Relaxed structures from a DFT study of interstitial H near the interface of HfO2 on Si(001)

They can include metastable forms and reference structures, such as a clean host or a free molecule. Learned potentials proposed many of the starting structures, and made any amorphous part.

A periodic cell (H5Hf39O90Si104, charge -1), relaxed in r2SCAN:
238
Lattice="10.8885 0 0 0 10.8885 0 -0.3885 -0.5417 31.6355" pbc="T T T"
O 1.328 9.344 0.143
O 1.21 4.154 0.244
Si 7.642 8.37 0.37
Si 0.164 10.48 0.401
Si 5.354 10.693 0.419
Si 2.415 3.07 0.53
Si -0.008 5.183 0.648
Si 7.45 3.173 0.727
Si 5.836 4.971 0.721
Si 2.387 8.211 0.679
Si 1.241 1.318 1.669
Si 9.327 9.472 1.682
Si 6.538 1.325 1.826
Si 9.315 4.017 1.919
Si 3.98 4.101 1.918
Si 6.716 6.786 1.89
Si 3.927 9.486 1.87
Si 1.143 6.74 1.968
Si 8.018 -0.025 3.102
Si 2.556 0.016 3.159
Si 10.743 2.608 3.15
Si 5.294 8.114 3.213
Si 10.62 8.141 3.196
Si 5.226 2.654 3.272
Si 2.586 5.426 3.269
Si 8.077 5.472 3.3
Si 9.361 1.303 4.535
Si 1.155 9.523 4.492
Si 6.669 9.51 4.516
Si 3.882 1.309 4.614
Si 1.177 4.038 4.556
Si 6.641 4.06 4.568
Si 3.919 6.796 4.601
Si 9.421 6.781 4.68
Si 10.696 -0.05 5.918
Si 5.306 -0.038 5.912
Si 2.521 2.681 5.934
Si 8.032 2.704 5.91
Si 5.267 5.403 5.947
Si 2.547 8.196 5.862
Si 7.986 8.151 5.925
Si -0.016 5.492 6.014
Si 9.416 4.084 7.24
Si 3.921 9.5 7.248
Si 1.162 1.323 7.283
Si 6.659 1.337 7.279
Si 3.911 4.01 7.302
Si 6.638 6.783 7.284
Si 9.318 9.503 7.304
Si 1.4 6.962 7.508
H 2.317 7.911 8.537
Si 2.544 -0.043 8.603
Si 10.703 2.692 8.635
Si 8.017 5.406 8.6
Si 5.246 8.118 8.625
Si 7.978 -0.028 8.669
Si 5.282 2.664 8.651
Si 2.591 5.335 8.706
Si 10.64 8.153 8.679
Si 3.876 1.305 9.997
Si 9.361 1.341 10.01
Si 1.179 4.005 10.04
Si 6.658 4.07 9.97
Si 9.326 6.745 10.024
Si 3.928 6.757 10.022
Si 1.207 9.478 9.966
Si 6.592 9.471 10.008
Si -0.12 -0.011 11.329
Si 8.015 2.739 11.338
Si 2.555 8.133 11.346
Si 5.217 -0.054 11.371
Si 2.541 2.654 11.404
Si 5.312 5.394 11.372
Si 10.722 5.401 11.393
Si 7.933 8.078 11.367
Si 6.577 1.412 12.617
Si 9.356 9.49 12.575
Si 3.942 4.023 12.719
Si 1.242 6.761 12.721
Si 1.189 1.31 12.804
Si 9.366 4.051 12.787
Si 6.622 6.715 12.815
Si 3.871 9.464 12.782
Si 7.986 0.033 13.802
Si 10.687 8.14 13.951
Si 5.269 2.683 14.13
Si 2.646 5.401 14.092
Si 5.214 8.072 14.142
Si 2.541 -0.046 14.194
Si -0.126 2.721 14.171
Si 8 5.359 14.207
Si 6.68 9.584 15.149
Si 9.237 1.311 15.298
Si 9.473 6.758 15.411
Si 1.118 9.407 15.43
Si 1.312 4.085 15.523
Si 3.962 1.292 15.568
Si 6.595 4.01 15.606
Si 3.919 6.714 15.642
Si 8.117 8.335 16.428
Si 10.327 10.595 16.554
Si 5.556 -0.025 16.75
Si 0.34 5.861 16.721
Si 1.982 7.611 16.665
Si 7.681 2.28 16.787
Si 2.916 2.956 16.895
Si 5.146 5.194 17.106
O 9.178 9.481 17.206
O 6.639 1.094 17.34
O 6.989 7.643 17.336
O 4.036 4.007 17.592
O 10.587 0.424 18.022
H 8.382 2.825 17.977
O 5.009 9.881 17.972
H 2.16 8.045 18.07
O -0.018 5.415 18.237
O 2.356 2.324 18.302
O 5.737 5.752 18.536
Hf 5.973 7.999 19.024
Hf 9.222 10.231 19.303
O 7.709 8.986 19.41
Hf 0.988 1.396 19.457
O 1.671 10.296 19.545
O 3.907 7.89 19.581
Hf 3.676 9.999 19.703
O 10.57 2.84 19.787
O 8.081 0.9 19.885
O 4.323 1.064 19.932
O 8.574 6.153 19.851
O 5.966 3.014 20.035
Hf 10.111 4.861 19.973
Hf 3.929 3.172 20.186
O 10.108 8.748 20.307
Hf 6.823 4.96 20.437
O 2.475 4.563 20.481
O 5.483 9.734 20.63
O 8.497 3.778 20.654
O 6.512 7.131 20.744
O 10.482 0.379 20.784
Hf 6.241 0.905 20.772
O 4.81 5.066 21.047
O 2.078 1.971 21.068
Hf 3.336 6.623 21.136
Hf 8.375 7.853 21.171
Hf 9.207 2.013 21.38
O 0.346 5.284 21.548
Hf 0.856 9.587 21.478
O 1.519 7.653 21.577
O 2.95 10.074 21.636
O 7.623 9.905 21.888
O 7.309 1.947 22.185
O 4.035 2.893 22.231
Hf 1.666 3.816 22.283
O 4.419 7.673 22.332
O 9.14 6.36 22.419
O 6.898 4.953 22.491
O 5.242 0.484 22.645
O -0.226 2.834 22.559
Hf 3.197 0.878 22.74
Hf 5.697 9.124 22.754
O 3.034 5.443 22.933
O 10.189 8.748 22.858
Hf 0.164 6.775 23.002
Hf 5.014 4.538 23.216
O 7.414 7.971 23.244
O 1.076 -0.232 23.26
O 9.223 0.778 23.4
O 2.041 2.269 23.684
Hf 8.622 9.764 23.717
Hf 7.838 6.016 24.018
Hf 0.21 1.492 24.09
Hf 6.788 1.497 24.097
O 0.867 5.053 24.064
O 1.645 7.742 24.343
O 5.978 3.252 24.392
O 6.675 10.364 24.428
O 3.308 -0.236 24.492
O 5.732 6.001 24.514
O 9.941 6.668 24.841
O 4.969 8.601 24.756
Hf 2.623 6.005 24.954
O 3.669 4.254 25.094
O 8.552 4.429 25.216
Hf 1.663 9.59 25.268
O 0.257 2.874 25.541
O 5.14 1.345 25.605
O 8.861 9.628 25.707
O 0.732 0.414 25.795
O 8 1.525 25.766
Hf 10.525 4.819 25.774
O 7.66 7.057 25.838
Hf 4.784 10.284 25.901
Hf 5.684 7.267 26.098
Hf 4.394 3.007 26.41
O 3.671 6.845 26.489
O 1.421 5.68 26.553
Hf 9.419 7.785 26.574
O 0.353 8.725 26.721
O 3.055 9.505 26.788
Hf 7.812 3.295 26.857
O 5.956 4.194 26.893
O 6.231 9.205 27.052
Hf 8.017 -0.13 27.319
O 2.52 2.705 27.344
Hf 0.49 1.839 27.362
O 9.789 3.397 27.36
O 9.899 6.007 27.514
O 4.504 0.327 27.948
O 9.826 0.512 27.864
O 7.106 1.704 28.025
Hf 2.364 6.689 28.132
O 6.13 6.738 28.11
O 8.91 8.914 28.216
O 1.443 0.235 28.549
O 7.84 4.33 28.744
O 3.695 5.292 28.675
Hf -0.064 9.736 28.698
O 4.749 2.956 28.761
Hf 3.128 9.946 28.823
Hf 5.872 4.895 28.886
Hf 10.109 4.641 29.027
O 1.639 8.479 28.998
O 0.544 2.988 29.091
O 6.938 -0.444 29.192
Hf 2.519 3.63 29.16
O 1.219 5.383 29.181
O 4.354 8.414 29.211
Hf 6.347 8.481 29.188
Hf 5.646 1.172 29.29
O 7.49 7.352 30.472
O 10.217 10.255 30.516
O 4.418 -0.059 30.627
O 2.793 2.423 30.728
O 5.374 4.87 30.796
H 7.255 2.299 30.873
O 9.783 5.127 30.913
H 2.648 6.994 31.154
O 6.076 8.998 31.548

A periodic cell (H5Hf39O90Si104, charge -1), relaxed in r2SCAN:
238
Lattice="10.8885 0 0 0 10.8885 0 -0.3885 -0.5417 31.6355" pbc="T T T"
O 1.314 9.334 0.147
O 1.206 4.151 0.244
Si 7.625 8.36 0.374
Si 0.151 10.471 0.4
Si 5.344 10.686 0.42
Si 2.407 3.064 0.532
Si 10.875 5.178 0.646
Si 7.436 3.159 0.725
Si 5.819 4.955 0.719
Si 2.375 8.202 0.681
Si 1.231 1.307 1.666
Si 9.313 9.461 1.684
Si 6.525 1.314 1.83
Si 9.307 4.007 1.904
Si 3.969 4.087 1.927
Si 6.681 6.778 1.888
Si 3.917 9.476 1.87
Si 1.132 6.733 1.974
Si 8.001 -0.04 3.108
Si 10.723 2.59 3.142
Si 2.544 0.002 3.154
Si 5.265 8.098 3.229
Si 10.62 8.145 3.199
Si 5.221 2.641 3.279
Si 2.585 5.429 3.272
Si 8.048 5.452 3.27
Si 9.349 1.287 4.537
Si 1.188 4.002 4.534
Si 1.155 9.522 4.511
Si 6.653 9.492 4.528
Si 3.871 1.288 4.609
Si 6.635 4.054 4.565
Si 3.9 6.783 4.64
Si 9.366 6.788 4.636
Si 5.279 -0.063 5.922
Si 10.693 -0.049 5.921
Si 2.522 2.652 5.94
Si 8.003 2.674 5.901
Si 10.73 5.387 5.917
Si 7.976 8.144 5.947
Si 2.5 8.158 5.919
Si 5.263 5.389 5.957
Si 1.15 1.321 7.295
Si 6.645 1.306 7.285
Si 3.933 3.97 7.283
Si 9.369 4.029 7.272
Si 1.134 6.798 7.278
Si 6.621 6.774 7.299
Si 3.9 9.479 7.282
Si 9.338 9.497 7.312
H 3.7 6.539 7.455
Si 2.761 5.613 8.471
Si 2.549 -0.031 8.617
Si 8.016 5.415 8.611
Si 8.005 -0.02 8.675
Si 5.284 2.643 8.661
Si 10.756 2.735 8.667
Si 5.26 8.132 8.659
Si 10.679 8.126 8.665
Si 3.88 1.309 10.02
Si 9.388 1.367 9.999
Si 1.286 4.14 9.951
Si 6.654 4.07 9.972
Si 9.351 6.739 10.033
Si 1.211 9.488 9.985
Si 6.613 9.494 10.018
Si 3.969 6.803 10.095
Si -0.122 -0.005 11.333
Si 8.028 2.748 11.341
Si 5.232 -0.042 11.384
Si 2.53 2.701 11.363
Si -0.135 5.387 11.374
Si 5.314 5.387 11.398
Si 7.949 8.085 11.362
Si 2.562 8.152 11.388
Si 6.587 1.427 12.625
Si 9.363 9.493 12.583
Si 3.935 4.019 12.726
Si 1.235 6.761 12.726
Si 1.21 1.333 12.781
Si 9.382 4.067 12.782
Si 6.635 6.723 12.816
Si 3.885 9.488 12.802
Si 7.992 0.041 13.806
Si 10.693 8.147 13.961
Si 5.275 2.692 14.138
Si 2.651 5.41 14.095
Si 5.223 8.078 14.146
Si 2.547 -0.021 14.198
Si -0.117 2.726 14.161
Si 8.012 5.366 14.209
Si 6.689 9.59 15.153
Si 9.248 1.319 15.297
Si 9.478 6.764 15.418
Si 1.128 9.42 15.433
Si 1.319 4.089 15.523
Si 3.97 1.303 15.578
Si 6.603 4.019 15.611
Si 3.927 6.719 15.646
Si 8.122 8.341 16.434
Si 10.334 10.602 16.557
Si 0.348 5.866 16.723
Si 1.991 7.619 16.665
Si 5.564 -0.018 16.754
Si 7.691 2.288 16.787
Si 2.922 2.965 16.902
Si 5.152 5.201 17.111
O 9.183 9.489 17.209
O 6.651 1.099 17.341
O 6.991 7.651 17.339
O 4.041 4.017 17.602
O 10.59 0.431 18.024
H 8.393 2.83 17.978
O 5.016 9.887 17.975
H 2.169 8.052 18.07
O -0.009 5.422 18.24
O 2.361 2.333 18.309
O 5.745 5.759 18.541
Hf 5.977 8.004 19.029
Hf 9.225 10.236 19.305
O 7.713 8.99 19.413
Hf 0.991 1.401 19.459
O 1.673 10.3 19.545
O 3.91 7.893 19.583
Hf 3.678 10.002 19.703
O 10.573 2.844 19.79
O 8.083 0.903 19.888
O 4.325 1.067 19.933
O 8.577 6.158 19.852
O 5.968 3.018 20.036
Hf 10.114 4.865 19.972
Hf 3.931 3.175 20.184
O 10.112 8.752 20.308
Hf 6.826 4.965 20.439
O 2.476 4.566 20.484
O 5.485 9.737 20.632
O 8.499 3.781 20.654
O 6.516 7.136 20.749
O 10.484 0.383 20.786
Hf 6.243 0.909 20.774
O 4.811 5.069 21.049
O 2.079 1.973 21.072
Hf 3.337 6.625 21.137
Hf 8.38 7.857 21.174
Hf 9.209 2.017 21.382
O 0.347 5.286 21.549
Hf 0.858 9.589 21.478
O 1.52 7.654 21.579
O 2.952 10.077 21.637
O 7.625 9.906 21.892
O 7.311 1.95 22.187
O 4.037 2.895 22.231
Hf 1.667 3.817 22.284
O 4.42 7.675 22.333
O 9.141 6.36 22.421
O 6.899 4.953 22.493
O 5.244 0.487 22.647
O -0.224 2.836 22.561
Hf 3.199 0.88 22.74
Hf 5.699 9.124 22.754
O 3.035 5.445 22.935
O 10.189 8.748 22.858
Hf 0.164 6.776 23.003
Hf 5.015 4.538 23.217
O 7.416 7.972 23.248
O 1.076 -0.232 23.262
O 9.224 0.78 23.403
O 2.042 2.27 23.686
Hf 8.623 9.766 23.719
Hf 7.839 6.016 24.019
Hf 0.211 1.492 24.091
Hf 6.788 1.497 24.098
O 0.868 5.053 24.065
O 1.645 7.742 24.344
O 5.978 3.252 24.394
O 6.675 10.365 24.43
O 3.308 -0.236 24.493
O 5.732 6.001 24.515
O 9.941 6.667 24.843
O 4.969 8.601 24.756
Hf 2.623 6.005 24.955
O 3.669 4.254 25.096
O 8.552 4.428 25.219
Hf 1.662 9.59 25.268
O 0.257 2.874 25.543
O 5.139 1.344 25.606
O 8.86 9.626 25.71
O 0.73 0.414 25.796
O 7.998 1.523 25.769
Hf 10.524 4.819 25.775
O 7.659 7.054 25.842
Hf 4.784 10.283 25.902
Hf 5.683 7.267 26.099
Hf 4.391 3.006 26.412
O 3.671 6.845 26.49
O 1.42 5.68 26.555
Hf 9.418 7.783 26.575
O 0.351 8.725 26.723
O 3.053 9.504 26.787
Hf 7.812 3.292 26.858
O 5.955 4.191 26.896
O 6.23 9.203 27.054
Hf 8.015 -0.133 27.321
O 2.518 2.702 27.345
Hf 0.489 1.837 27.364
O 9.788 3.395 27.361
O 9.899 6.005 27.515
O 4.503 0.323 27.949
O 9.825 0.509 27.866
O 7.105 1.701 28.029
Hf 2.364 6.687 28.133
O 6.128 6.734 28.11
O 8.908 8.91 28.218
O 1.441 0.233 28.552
O 7.839 4.327 28.747
O 3.694 5.288 28.672
Hf -0.065 9.733 28.698
O 4.746 2.951 28.76
Hf 3.126 9.944 28.822
Hf 5.871 4.892 28.887
Hf 10.11 4.64 29.027
O 1.637 8.477 28.999
O 0.543 2.986 29.093
O 6.935 -0.449 29.195
Hf 2.519 3.626 29.162
O 1.22 5.38 29.182
O 4.35 8.408 29.21
Hf 6.342 8.476 29.19
Hf 5.645 1.168 29.291
O 7.474 7.338 30.477
O 10.209 10.248 30.516
O 4.411 -0.064 30.628
O 2.791 2.42 30.733
O 5.357 4.851 30.794
H 7.235 2.281 30.871
O 9.782 5.129 30.913
H 2.631 6.981 31.155
O 6.068 8.994 31.547

A periodic cell (H5Hf39O90Si104, charge -1), relaxed in r2SCAN:
238
Lattice="10.8885 0 0 0 10.8885 0 -0.3885 -0.5417 31.6355" pbc="T T T"
O 1.324 9.343 0.142
O 1.189 4.137 0.252
Si 7.621 8.362 0.374
Si 0.156 10.474 0.402
Si 5.337 10.689 0.423
Si 2.402 3.061 0.535
Si 7.435 3.172 0.724
Si 5.819 4.967 0.72
Si 10.871 5.179 0.654
Si 2.379 8.211 0.688
Si 1.23 1.305 1.681
Si 9.314 9.466 1.67
Si 6.529 1.322 1.823
Si 9.298 4.016 1.919
Si 3.966 4.097 1.916
Si 6.682 6.786 1.898
Si 3.915 9.487 1.884
Si 1.137 6.733 1.973
Si 8.01 -0.034 3.091
Si 10.721 2.597 3.149
Si 2.539 0.006 3.184
Si 5.275 8.12 3.234
Si 10.605 8.139 3.187
Si 5.209 2.648 3.267
Si 2.599 5.441 3.274
Si 8.041 5.458 3.296
Si 9.344 1.293 4.536
Si 1.191 4.014 4.526
Si 1.113 9.52 4.513
Si 6.664 9.518 4.518
Si 3.862 1.325 4.627
Si 6.617 4.045 4.576
Si 3.912 6.812 4.642
Si 9.372 6.795 4.659
Si 5.306 -0.012 5.892
Si 10.685 -0.034 5.929
Si 8.004 2.678 5.905
Si 10.749 5.383 5.927
Si 2.453 8.147 5.887
Si 7.972 8.163 5.943
Si 2.508 2.688 5.958
Si 5.262 5.404 5.952
H 5.072 8.224 6.192
Si 4.082 9.302 7.106
Si 1.181 1.297 7.305
Si 6.638 1.33 7.292
Si 3.902 4.037 7.313
Si 9.372 4.03 7.27
Si 1.184 6.762 7.307
Si 6.605 6.805 7.28
Si 9.348 9.487 7.314
Si 2.63 -0.108 8.517
Si 10.72 2.681 8.639
Si 8.013 5.418 8.587
Si 7.984 -0.042 8.676
Si 5.27 2.672 8.668
Si 2.562 5.415 8.683
Si 5.279 8.106 8.713
Si 10.712 8.123 8.671
Si 3.864 1.278 9.975
Si 9.367 1.336 10.011
Si 1.185 4.031 10.029
Si 6.666 4.074 9.968
Si 9.352 6.737 10.015
Si 1.247 9.511 9.952
Si 3.935 6.757 10.069
Si 6.612 9.483 10.056
Si -0.112 -0.028 11.321
Si 8.019 2.738 11.342
Si 5.22 -0.036 11.38
Si 2.554 2.654 11.379
Si 5.311 5.372 11.387
Si 10.725 5.399 11.4
Si 2.554 8.148 11.364
Si 7.963 8.074 11.371
Si 6.581 1.419 12.628
Si 9.373 9.484 12.586
Si 3.939 4.009 12.727
Si 1.242 6.763 12.726
Si 1.199 1.312 12.785
Si 9.369 4.048 12.791
Si 6.628 6.716 12.809
Si 3.884 9.475 12.789
Si 7.992 0.031 13.802
Si 10.697 8.14 13.966
Si 5.274 2.683 14.143
Si 2.653 5.403 14.093
Si 5.223 8.074 14.143
Si 2.546 -0.039 14.194
Si -0.12 2.714 14.165
Si 8.002 5.359 14.208
Si 6.689 9.583 15.154
Si 9.244 1.307 15.298
Si 9.474 6.756 15.416
Si 1.128 9.41 15.439
Si 1.318 4.082 15.519
Si 3.966 1.291 15.576
Si 6.601 4.012 15.614
Si 3.928 6.712 15.644
Si 8.121 8.334 16.436
Si 10.332 10.593 16.561
Si 0.344 5.857 16.722
Si 1.99 7.608 16.668
Si 5.562 -0.026 16.754
Si 7.69 2.28 16.788
Si 2.919 2.956 16.898
Si 5.15 5.195 17.112
O 9.183 9.48 17.21
O 6.647 1.094 17.34
O 6.989 7.642 17.339
O 4.038 4.009 17.593
O 10.587 0.425 18.026
H 8.393 2.822 17.978
O 5.014 9.881 17.974
H 2.168 8.034 18.075
O -0.013 5.413 18.238
O 2.354 2.327 18.303
O 5.739 5.753 18.542
Hf 5.975 7.999 19.03
Hf 9.223 10.233 19.309
O 7.711 8.986 19.413
Hf 0.989 1.398 19.462
O 1.673 10.297 19.547
O 3.91 7.892 19.585
Hf 3.679 10.002 19.707
O 10.57 2.841 19.79
O 8.081 0.902 19.89
O 4.325 1.067 19.932
O 8.577 6.154 19.854
O 5.968 3.016 20.04
Hf 10.113 4.862 19.975
Hf 3.931 3.175 20.192
O 10.11 8.749 20.311
Hf 6.826 4.962 20.445
O 2.476 4.566 20.485
O 5.486 9.737 20.634
O 8.499 3.779 20.659
O 6.514 7.133 20.75
O 10.483 0.381 20.788
Hf 6.242 0.909 20.777
O 2.079 1.973 21.072
O 4.811 5.068 21.053
Hf 3.338 6.625 21.142
Hf 8.378 7.855 21.177
Hf 9.208 2.014 21.386
Hf 0.858 9.588 21.481
O 0.347 5.286 21.551
O 1.52 7.654 21.581
O 2.952 10.075 21.639
O 7.629 9.902 21.891
O 7.311 1.947 22.191
O 4.035 2.895 22.235
Hf 1.666 3.818 22.288
O 4.421 7.676 22.337
O 9.141 6.36 22.424
O 6.9 4.951 22.497
O 5.241 0.486 22.648
O -0.225 2.836 22.562
Hf 3.196 0.878 22.745
Hf 5.7 9.125 22.758
O 3.034 5.445 22.938
O 10.192 8.749 22.863
Hf 0.165 6.776 23.006
Hf 5.014 4.54 23.222
O 7.416 7.971 23.25
O 1.077 -0.228 23.261
O 9.225 0.779 23.405
O 2.042 2.272 23.688
Hf 8.624 9.766 23.723
Hf 7.84 6.016 24.024
Hf 0.211 1.494 24.094
Hf 6.788 1.497 24.105
O 0.867 5.054 24.069
O 1.645 7.744 24.346
O 5.971 3.25 24.398
O 6.678 10.365 24.427
O 3.307 -0.234 24.497
O 5.734 6.001 24.518
O 9.941 6.668 24.846
O 4.971 8.604 24.759
Hf 2.622 6.007 24.961
O 3.669 4.257 25.099
O 8.552 4.429 25.224
Hf 1.661 9.59 25.273
O 0.258 2.876 25.546
O 5.142 1.342 25.614
O 8.858 9.628 25.713
O 0.73 0.416 25.797
O 7.998 1.524 25.774
Hf 10.526 4.821 25.781
O 7.66 7.057 25.843
Hf 4.779 10.283 25.909
Hf 5.685 7.269 26.101
Hf 4.395 3.008 26.413
O 3.672 6.85 26.492
O 1.422 5.684 26.561
Hf 9.419 7.785 26.58
O 0.35 8.728 26.722
O 3.05 9.508 26.792
Hf 7.815 3.292 26.867
O 5.958 4.19 26.9
O 6.228 9.204 27.058
Hf 8.015 -0.134 27.328
O 2.522 2.703 27.347
Hf 0.49 1.839 27.367
O 9.792 3.399 27.366
O 9.9 6.008 27.52
O 9.825 0.514 27.868
O 4.503 0.323 27.956
O 7.106 1.699 28.035
Hf 2.374 6.693 28.141
O 6.13 6.736 28.111
O 8.911 8.914 28.221
O 1.441 0.236 28.552
O 3.699 5.288 28.671
Hf -0.066 9.737 28.702
O 4.75 2.952 28.769
O 7.841 4.327 28.751
Hf 3.123 9.948 28.833
Hf 5.875 4.894 28.892
Hf 10.117 4.643 29.033
O 1.632 8.481 29.002
O 0.548 2.99 29.094
O 6.932 -0.452 29.202
Hf 2.523 3.628 29.164
O 1.226 5.385 29.189
O 4.334 8.395 29.199
Hf 6.329 8.476 29.195
Hf 5.646 1.168 29.298
O 7.466 7.34 30.476
O 10.215 10.26 30.518
O 4.401 -0.073 30.624
O 2.782 2.417 30.733
O 5.36 4.871 30.797
H 7.245 2.296 30.871
O 9.78 5.126 30.917
H 2.647 6.995 31.165
O 6.053 8.989 31.547

A periodic cell (H5Hf39O90Si104, charge -1), relaxed in r2SCAN:
238
Lattice="10.8885 0 0 0 10.8885 0 -0.3885 -0.5417 31.6355" pbc="T T T"
O 1.327 9.352 0.149
O 1.198 4.149 0.249
Si 7.63 8.371 0.374
Si 0.16 10.485 0.403
Si 5.346 10.695 0.421
Si 2.411 3.075 0.538
Si 7.445 3.175 0.726
Si 5.83 4.973 0.722
Si 10.879 5.189 0.65
Si 2.39 8.223 0.684
Si 1.239 1.317 1.677
Si 9.316 9.476 1.679
Si 6.533 1.325 1.821
Si 9.31 4.024 1.916
Si 3.975 4.114 1.922
Si 6.698 6.79 1.897
Si 3.923 9.5 1.884
Si 1.149 6.746 1.966
Si 8.008 -0.025 3.106
Si 10.731 2.606 3.147
Si 2.544 0.017 3.178
Si 5.281 8.12 3.228
Si 10.626 8.153 3.181
Si 5.221 2.656 3.261
Si 2.598 5.452 3.278
Si 8.053 5.461 3.293
Si 9.354 1.301 4.538
Si 1.199 4.022 4.534
Si 1.144 9.518 4.514
Si 6.664 9.511 4.532
Si 3.876 1.327 4.612
Si 6.622 4.051 4.569
Si 3.92 6.811 4.642
Si 9.395 6.801 4.638
Si 5.29 -0.019 5.908
Si 10.696 -0.037 5.922
Si 8.006 2.684 5.902
Si 10.766 5.406 5.934
Si 2.518 8.183 5.922
Si 8.014 8.164 5.935
Si 2.535 2.7 5.957
Si 5.281 5.419 5.961
Si 3.876 9.567 7.249
Si 1.156 1.338 7.287
Si 6.649 1.324 7.293
Si 9.38 4.039 7.265
Si 3.909 4.061 7.323
Si 1.214 6.78 7.316
Si 6.703 6.759 7.268
Si 9.348 9.51 7.322
H 4.126 6.985 7.438
Si 5.053 7.931 8.44
Si 2.541 0.005 8.624
Si 10.695 2.682 8.649
Si 8.046 5.414 8.617
Si 7.944 -0.072 8.694
Si 5.277 2.68 8.657
Si 2.55 5.411 8.704
Si 10.707 8.127 8.661
Si 6.49 9.385 9.932
Si 3.891 1.322 10.02
Si 9.335 1.323 10.001
Si 1.167 4.03 10.034
Si 6.66 4.082 9.974
Si 9.355 6.757 10.034
Si 1.215 9.501 9.987
Si 3.903 6.742 10.096
Si 10.746 -0.017 11.334
Si 8.01 2.737 11.343
Si 7.91 8.097 11.328
Si 5.238 -0.069 11.35
Si 2.537 2.672 11.399
Si 5.306 5.385 11.399
Si 10.719 5.403 11.41
Si 2.555 8.151 11.388
Si 6.565 1.409 12.614
Si 9.335 9.477 12.571
Si 3.933 4.021 12.738
Si 1.232 6.767 12.737
Si 1.187 1.316 12.793
Si 9.358 4.051 12.794
Si 6.63 6.728 12.806
Si 3.885 9.491 12.791
Si 7.981 0.038 13.799
Si 10.671 8.144 13.959
Si 5.267 2.679 14.138
Si 2.647 5.412 14.104
Si 5.217 8.08 14.141
Si 2.54 -0.033 14.196
Si -0.128 2.722 14.171
Si 7.993 5.365 14.209
Si 6.682 9.59 15.153
Si 9.233 1.312 15.297
Si 9.466 6.758 15.421
Si 1.113 9.415 15.428
Si 1.312 4.088 15.526
Si 3.958 1.296 15.579
Si 6.59 4.014 15.61
Si 3.925 6.723 15.648
Si 8.114 8.34 16.434
Si 10.325 10.599 16.557
Si 0.34 5.866 16.724
Si 1.983 7.62 16.663
Si 5.556 -0.021 16.754
Si 7.68 2.285 16.787
Si 2.916 2.963 16.902
Si 5.146 5.2 17.112
O 9.177 9.485 17.21
O 6.638 1.099 17.343
O 6.981 7.651 17.339
O 4.034 4.016 17.601
O 10.586 0.429 18.024
H 8.384 2.829 17.977
O 5.01 9.885 17.977
H 2.158 8.058 18.067
O -0.012 5.423 18.242
O 2.356 2.332 18.309
O 5.74 5.756 18.543
Hf 5.972 8.004 19.031
Hf 9.222 10.235 19.306
O 7.71 8.989 19.414
Hf 0.987 1.4 19.46
O 1.67 10.3 19.547
O 3.906 7.894 19.584
Hf 3.675 10.003 19.705
O 10.57 2.845 19.79
O 8.08 0.903 19.888
O 4.321 1.068 19.935
O 8.575 6.157 19.854
O 5.965 3.018 20.038
Hf 10.112 4.866 19.975
Hf 3.928 3.177 20.185
O 10.109 8.751 20.309
Hf 6.824 4.965 20.44
O 2.474 4.568 20.485
O 5.483 9.739 20.633
O 8.497 3.782 20.655
O 10.481 0.383 20.787
Hf 6.24 0.912 20.774
O 6.513 7.136 20.751
O 2.076 1.975 21.072
O 4.81 5.07 21.05
Hf 3.336 6.627 21.14
Hf 8.377 7.857 21.175
Hf 9.207 2.017 21.383
Hf 0.856 9.59 21.48
O 0.346 5.287 21.552
O 1.519 7.656 21.581
O 2.949 10.078 21.639
O 7.626 9.904 21.891
O 7.31 1.951 22.188
O 4.033 2.897 22.232
Hf 1.666 3.818 22.286
O 4.419 7.677 22.335
O 9.141 6.361 22.423
O 6.899 4.955 22.494
O 5.242 0.489 22.647
O -0.226 2.836 22.562
Hf 3.197 0.882 22.741
Hf 5.699 9.126 22.755
O 3.034 5.447 22.937
O 10.189 8.749 22.86
Hf 0.165 6.777 23.005
Hf 5.014 4.541 23.218
O 7.416 7.972 23.25
O 1.074 -0.229 23.263
O 9.221 0.782 23.405
O 2.041 2.272 23.687
Hf 8.622 9.767 23.721
Hf 7.839 6.017 24.021
Hf 0.21 1.495 24.093
Hf 6.79 1.499 24.1
O 0.868 5.055 24.068
O 1.645 7.745 24.346
O 5.976 3.253 24.394
O 6.676 10.367 24.429
O 3.308 -0.233 24.494
O 5.733 6.002 24.517
O 9.942 6.67 24.845
O 4.971 8.604 24.758
Hf 2.623 6.008 24.958
O 3.67 4.256 25.097
O 8.553 4.431 25.222
Hf 1.663 9.593 25.27
O 0.258 2.877 25.545
O 5.142 1.346 25.609
O 8.86 9.629 25.712
O 0.732 0.418 25.798
O 7.999 1.526 25.773
Hf 10.527 4.822 25.778
O 7.661 7.058 25.843
Hf 4.783 10.286 25.904
Hf 5.685 7.27 26.1
Hf 4.395 3.009 26.412
O 3.673 6.849 26.492
O 1.423 5.684 26.559
Hf 9.419 7.787 26.578
O 0.352 8.729 26.723
O 3.054 9.509 26.789
Hf 7.816 3.295 26.863
O 5.958 4.192 26.898
O 6.231 9.207 27.056
Hf 8.017 -0.13 27.324
O 2.523 2.705 27.347
Hf 0.492 1.841 27.366
O 9.792 3.4 27.365
O 9.902 6.01 27.519
O 9.827 0.514 27.867
O 4.505 0.328 27.952
O 7.108 1.704 28.033
Hf 2.37 6.692 28.137
O 6.133 6.738 28.111
O 8.912 8.915 28.221
O 1.443 0.238 28.552
O 7.843 4.331 28.749
O 3.699 5.292 28.676
Hf -0.063 9.738 28.7
O 4.75 2.956 28.768
Hf 3.128 9.949 28.826
Hf 5.875 4.896 28.889
Hf 10.116 4.645 29.031
O 1.637 8.482 29
O 0.548 2.991 29.095
O 6.936 -0.446 29.199
Hf 2.524 3.631 29.164
O 1.225 5.386 29.187
O 4.347 8.407 29.204
Hf 6.34 8.48 29.191
Hf 5.647 1.172 29.294
O 7.479 7.35 30.477
O 10.217 10.261 30.518
O 4.408 -0.063 30.626
O 2.792 2.428 30.738
O 5.372 4.873 30.798
H 7.252 2.302 30.873
O 9.785 5.136 30.916
H 2.658 7.014 31.159
O 6.061 8.994 31.549
